Relaxed surfaces of UMgPd6 (P4/mmm)

Miller indices refer to the conventional cell with roughly a = 4.1 Å, c = 8.0 Å. A slab's termination, or an adsorbate's site, needn't be the most stable one. Unless it was free, the lattice is the bulk crystal's, which may come from another functional.

A (001) slab (4 Mg, 24 Pd and 4 U atoms, net moment 0.1 μB), relaxed in r2SCAN with the first 16 atoms held:
32
Lattice="4.0624 0 0 0 8.1257 0 0 0 29.3367" pbc="T T F"
Pd 2.031 0 11.745
Pd 2.031 4.063 11.745
Pd 0 2.031 11.767
Pd 0 6.094 11.767
Mg 0 0 13.701
Pd 2.031 2.031 13.701
Mg 0 4.063 13.701
Pd 2.031 6.094 13.701
Pd 0 2.031 15.635
Pd 0 6.094 15.635
Pd 2.031 0 15.658
Pd 2.031 4.063 15.658
U 0 0 17.664
Pd 2.031 2.032 17.664
U 0 4.063 17.664
Pd 2.031 6.094 17.664
Pd 2.031 0 7.815
Pd 0 2.044 7.805
Pd 2.031 4.063 7.801
Pd 0 6.081 7.805
U 0 0 9.743
Pd 2.031 2.034 9.747
U 0 4.063 9.739
Pd 2.031 6.092 9.747
Pd 2.031 0 19.68
Pd 0 2.032 19.682
Pd 2.031 4.063 19.679
Pd 0 6.094 19.682
Pd 2.031 2.032 21.546
Pd 2.031 6.094 21.546
Mg 0 0 21.633
Mg 0 4.063 21.633

A (112) slab (10 Mg, 60 Pd and 10 U atoms), relaxed in r2SCAN:
80
Lattice="9.7889 0 0 0.0008 11.4908 0 0 0 24.7789" pbc="T T F"
U 8.173 2.875 7.619
U 8.173 8.621 7.619
Pd 8.082 -0.001 7.708
Pd 8.082 5.745 7.708
Mg 3.169 0.003 7.809
Pd 5.643 1.445 7.771
Pd 5.649 4.292 7.759
Mg 3.169 5.748 7.809
Pd 5.644 7.19 7.771
Pd 5.65 10.038 7.759
Pd 0.695 1.452 7.857
Pd 3.143 2.872 7.871
Pd 0.697 4.292 7.853
Pd 0.695 7.198 7.857
Pd 3.144 8.617 7.871
Pd 0.698 10.037 7.853
U 6.435 0.001 10.027
U 6.435 5.747 10.027
Pd 1.51 -0.001 10.076
Pd 3.944 1.443 10.075
Pd 8.85 1.433 10.1
Mg 1.494 2.871 10.089
Pd 6.432 2.875 10.052
Pd 3.953 4.323 10.056
Pd 8.858 4.302 10.094
Pd 1.51 5.745 10.076
Pd 3.944 7.188 10.075
Pd 8.851 7.178 10.1
Mg 1.494 8.617 10.089
Pd 6.433 8.62 10.052
Pd 8.859 10.047 10.094
Pd 3.953 10.069 10.056
Pd 4.731 -0.001 12.389
Mg 9.625 -0.001 12.389
Pd 2.258 1.422 12.379
Pd 7.19 1.444 12.413
U 4.731 2.872 12.389
Pd 9.625 2.872 12.389
Pd 2.272 4.3 12.366
Pd 7.204 4.322 12.4
Pd 4.731 5.745 12.389
Mg 9.625 5.745 12.389
Pd 2.258 7.167 12.379
Pd 7.19 7.19 12.413
U 4.731 8.617 12.389
Pd 9.626 8.617 12.389
Pd 2.272 10.045 12.366
Pd 7.204 10.067 12.4
Pd 7.951 -0.001 14.703
Pd 0.603 1.442 14.685
Pd 5.509 1.421 14.723
Pd 3.029 2.869 14.727
Mg 7.968 2.873 14.69
Pd 0.611 4.311 14.679
Pd 5.518 4.301 14.704
Pd 7.952 5.745 14.703
Pd 0.604 7.187 14.685
Pd 5.509 7.166 14.723
Pd 3.03 8.615 14.727
Mg 7.968 8.618 14.69
Pd 5.518 10.047 14.704
Pd 0.612 10.057 14.679
U 3.027 5.743 14.752
U 3.027 11.488 14.752
Pd 8.764 1.452 16.926
Pd 6.318 2.872 16.908
Pd 8.767 4.292 16.922
Pd 8.765 7.197 16.926
Pd 6.319 8.617 16.908
Pd 8.767 10.037 16.922
Pd 3.812 1.452 17.02
Pd 3.818 4.299 17.008
Mg 6.293 5.742 16.97
Pd 3.813 7.197 17.02
Pd 3.819 10.045 17.008
Mg 6.293 11.487 16.97
Pd 1.379 -0.001 17.071
Pd 1.38 5.745 17.07
U 1.289 2.869 17.16
U 1.289 8.614 17.16

A (113) slab (12 Mg, 72 Pd and 12 U atoms), relaxed in r2SCAN with the first 40 atoms held:
96
Lattice="11.4908 0 0 2.8717 11.7083 0 0 0 26.636" pbc="T T F"
Mg 2.873 5.933 11.148
Pd 5.746 5.933 11.148
Mg 8.618 5.933 11.148
Pd 11.491 5.933 11.148
Pd 4.309 8.314 11.616
Pd 7.182 8.299 11.599
Pd 10.055 8.314 11.616
Pd 12.927 8.299 11.599
Pd 2.873 10.729 12.12
U 5.745 10.729 12.12
Pd 8.618 10.73 12.12
U 11.491 10.729 12.12
Pd 4.31 1.436 12.624
Pd 10.055 1.436 12.624
Pd 1.437 1.452 12.641
Pd 7.183 1.452 12.641
Pd 2.873 3.818 13.092
Mg 5.746 3.818 13.092
Pd 8.619 3.818 13.092
Mg 11.492 3.818 13.092
Pd 4.31 6.184 13.544
Pd 10.055 6.185 13.544
Pd 7.182 6.2 13.56
Pd 12.928 6.2 13.56
U 2.873 8.615 14.065
Pd 5.746 8.615 14.065
U 8.618 8.615 14.065
Pd 11.491 8.615 14.065
Pd 4.309 11.03 14.569
Pd 7.182 11.045 14.586
Pd 10.055 11.03 14.569
Pd 12.927 11.045 14.586
Mg 2.874 1.704 15.037
Pd 5.746 1.704 15.037
Mg 8.619 1.704 15.037
Pd 11.492 1.704 15.037
Pd 1.437 4.07 15.488
Pd 4.31 4.085 15.505
Pd 7.183 4.07 15.488
Pd 10.055 4.085 15.505
Pd 1.479 0.996 7.816
Pd 4.304 0.966 7.835
Pd 7.224 0.996 7.816
Pd 10.05 0.966 7.835
U 2.877 3.385 8.143
U 8.623 3.385 8.143
Pd 5.747 3.313 8.222
Pd 11.493 3.313 8.221
Pd 1.453 5.61 8.827
Pd 4.291 5.601 8.826
Pd 7.199 5.61 8.827
Pd 10.037 5.602 8.827
Mg 5.741 8.022 9.247
Mg 11.486 8.022 9.247
Pd 2.88 7.988 9.293
Pd 8.625 7.988 9.293
Pd 4.297 10.436 9.642
Pd 10.042 10.436 9.642
Pd 7.15 10.416 9.668
Pd 12.895 10.416 9.668
Pd 2.874 1.128 10.197
Pd 8.619 1.128 10.197
U 5.753 1.173 10.179
U 11.499 1.173 10.179
Pd 1.454 3.54 10.699
Pd 4.314 3.531 10.702
Pd 7.199 3.54 10.699
Pd 10.059 3.531 10.702
U 5.746 6.444 16.022
U 11.491 6.444 16.022
Pd 2.874 6.476 16
Pd 8.619 6.475 16
Pd 4.335 8.926 16.488
Pd 7.179 8.929 16.469
Pd 10.08 8.926 16.488
Pd 12.925 8.929 16.469
Pd 5.742 11.332 16.981
Pd 11.488 11.332 16.981
Mg 2.875 11.292 17.069
Mg 8.62 11.292 17.069
Pd 1.455 2.032 17.375
Pd 4.292 2.03 17.374
Pd 7.2 2.032 17.375
Pd 10.038 2.03 17.374
Pd 5.748 4.356 17.981
Pd 11.493 4.356 17.981
U 2.875 4.247 18.05
U 8.62 4.247 18.05
Pd 4.316 6.738 18.396
Pd 7.178 6.739 18.394
Pd 10.061 6.738 18.396
Pd 12.923 6.739 18.394
Pd 2.872 9.103 18.75
Pd 8.617 9.103 18.75
Mg 5.754 9.227 18.75
Mg 11.499 9.227 18.75

A (100) slab (6 Mg, 36 Pd and 6 U atoms), relaxed in r2SCAN with the first 16 atoms held:
48
Lattice="8.1257 0 0 -4.0629 7.9254 0 0 0 25.576" pbc="T T F"
Pd 2.032 0 11.772
Pd 6.094 0 11.772
Pd 0 2.006 11.772
Pd 4.063 2.006 11.772
Pd -2.031 3.963 11.772
Pd 2.031 3.963 11.772
Pd 0 5.919 11.772
Pd 4.063 5.919 11.772
U 0 0 13.804
U 4.063 0 13.804
Pd 2.031 2.029 13.804
Pd 6.094 2.029 13.804
Mg 0 3.963 13.804
Mg 4.063 3.963 13.804
Pd -2.031 5.897 13.804
Pd 2.031 5.897 13.804
Pd 2.031 0 7.725
Pd 6.094 0 7.725
Pd 0 2.006 7.843
Pd 4.063 2.006 7.843
Pd 0 5.92 7.843
Pd 4.063 5.92 7.843
Pd -2.031 3.963 7.872
Pd 2.031 3.963 7.872
U 0 0 9.64
U 4.063 0 9.64
Pd 2.031 2.01 9.787
Pd 6.094 2.01 9.787
Mg 0 3.963 9.766
Mg 4.063 3.963 9.766
Pd -2.031 5.916 9.787
Pd 2.031 5.916 9.787
Pd 0 1.983 15.826
Pd 4.063 1.983 15.826
Pd -2.031 3.963 15.834
Pd 2.031 3.963 15.834
Pd 0 5.943 15.826
Pd 4.063 5.943 15.826
Pd 2.031 0 15.851
Pd 6.094 0 15.851
Pd 2.031 1.98 17.75
Pd 6.094 1.98 17.75
Mg 0 3.963 17.736
Mg 4.063 3.963 17.736
Pd -2.031 5.946 17.75
Pd 2.031 5.946 17.75
U 0 0 18.006
U 4.063 0 18.006

A (111) slab (8 Mg, 48 Pd and 8 U atoms), relaxed in r2SCAN with the first 24 atoms held:
64
Lattice="8.9061 0 0 3.7069 10.8765 0 0 0 25.5395" pbc="T T F"
Pd 8.838 1.54 11.094
Pd 9.785 4.252 11.102
Pd 10.691 6.978 11.094
Pd 11.638 9.69 11.102
Pd 6.126 0.946 11.761
U 7.053 3.666 11.761
Pd 7.979 6.385 11.761
U 8.906 9.104 11.761
Pd 3.414 0.353 12.428
Pd 4.321 3.079 12.42
Pd 5.268 5.791 12.428
Pd 6.174 8.517 12.42
Mg 1.673 2.464 13.112
Pd 2.6 5.183 13.112
Mg 3.526 7.902 13.112
Pd 4.453 10.621 13.112
Pd 7.931 1.848 13.803
Pd 8.838 4.574 13.795
Pd 9.785 7.287 13.803
Pd 10.691 10.013 13.795
U 5.199 1.262 14.462
Pd 6.126 3.981 14.462
U 7.053 6.7 14.462
Pd 7.979 9.419 14.462
Mg 3.439 1.866 7.898
Mg 5.292 7.304 7.898
Pd 4.36 4.582 7.964
Pd 6.214 10.02 7.964
Pd 0.785 1.243 8.512
Pd 1.715 3.965 8.515
Pd 2.638 6.681 8.512
Pd 3.569 9.404 8.515
U 7.084 0.617 8.918
U 8.938 6.056 8.918
Pd 7.954 3.356 9.072
Pd 9.808 8.795 9.072
Pd 4.42 0.06 9.662
Pd 5.317 2.705 9.681
Pd 6.273 5.498 9.662
Pd 7.17 8.144 9.681
Pd 2.617 2.134 10.432
Pd 4.47 7.572 10.432
Mg 3.523 4.87 10.453
Mg 5.376 10.309 10.453
Pd 2.51 0.663 15.079
Pd 3.438 3.377 15.079
Pd 4.364 6.101 15.079
Pd 5.291 8.816 15.079
Mg 8.73 0.059 15.774
Pd 9.65 2.786 15.776
Mg 10.583 5.497 15.774
Pd 11.503 8.224 15.776
Pd 6.962 2.199 16.469
Pd 7.874 4.879 16.474
Pd 8.815 7.637 16.469
Pd 9.727 10.317 16.474
Pd 4.339 1.556 17.168
Pd 6.192 6.994 17.168
U 5.178 4.303 17.286
U 7.032 9.741 17.286
Pd 1.676 0.932 17.642
Pd 2.614 3.678 17.644
Pd 3.529 6.37 17.642
Pd 4.468 9.116 17.644
